Relaxed surfaces of Sr2SiBe (R3m)

Miller indices refer to the conventional cell with roughly a = 4.0 Å, c = 25.6 Å. A slab's termination, or an adsorbate's site, needn't be the most stable one. Unless it was free, the lattice is the bulk crystal's, which may come from another functional.

A (0001) slab (2 Be, 2 Si and 4 Sr atoms, net moment 1.4 μB), relaxed in r2SCAN with the first 2 atoms held:
8
Lattice="4.0985 0 0 -2.0492 3.5494 0 0 0 27.9884" pbc="T T F"
Sr 0 0 12.072
Sr 0 2.366 15.916
Sr 0 0 7.722
Si 2.049 1.183 9.879
Be 0 2.366 9.853
Si 0 0 18.1
Be 2.049 1.183 18.136
Sr 0 2.366 20.259

A (0 1 -1 11) slab (6 Be, 6 Si and 12 Sr atoms, net moment 2.7 μB), relaxed in r2SCAN with the first 10 atoms held:
24
Lattice="4.0985 0 0 2.0492 15.391 0 0 0 26.6762" pbc="T T F"
Sr 4.098 2.327 11.397
Sr 2.049 9.381 11.49
Be 2.049 12.554 12.082
Si 4.098 11.537 12.688
Sr 4.098 14.716 13.292
Sr 4.098 6.38 13.384
Be 4.098 9.552 13.977
Si 2.049 8.536 14.583
Sr 2.049 11.715 15.187
Sr 2.049 3.378 15.279
Sr 4.098 0.049 7.713
Be 4.098 3.054 8.552
Si 2.049 2.131 8.824
Sr 2.049 5.329 9.346
Sr 4.098 12.377 9.579
Be 2.049 0.103 10.133
Si 2.049 14.538 10.791
Be 2.049 6.576 15.875
Si 4.098 5.556 16.49
Sr 4.098 8.667 17.074
Sr 4.098 0.303 17.677
Be 4.098 3.456 17.676
Si 2.049 2.483 18.178
Sr 2.049 5.479 18.894

A (1 0 -1 10) slab (6 Be, 6 Si and 12 Sr atoms, net moment 1.7 μB), relaxed in r2SCAN with the first 10 atoms held:
24
Lattice="4.0985 0 0 0 14.4044 0 0 0 27.0894" pbc="T T F"
Sr 0 14.397 11.291
Sr 0 8.317 11.749
Be 0 5.131 12.188
Si 2.049 6.086 12.888
Sr 2.049 2.908 13.316
Sr 2.049 11.232 13.774
Be 2.049 8.047 14.212
Si 0 9.001 14.912
Sr 0 5.823 15.34
Sr 0 14.147 15.798
Sr 0 2.432 7.722
Be 0 13.799 8.419
Si 2.049 0.306 8.733
Sr 2.049 11.489 9.08
Sr 2.049 5.42 9.711
Be 2.049 2.276 10.122
Si 0 3.193 10.844
Be 0 10.918 16.262
Si 2.049 11.899 16.937
Sr 2.049 8.749 17.382
Be 2.049 13.948 18.201
Sr 2.049 2.691 18.333
Si 0 0.49 18.747
Sr 0 11.867 19.319
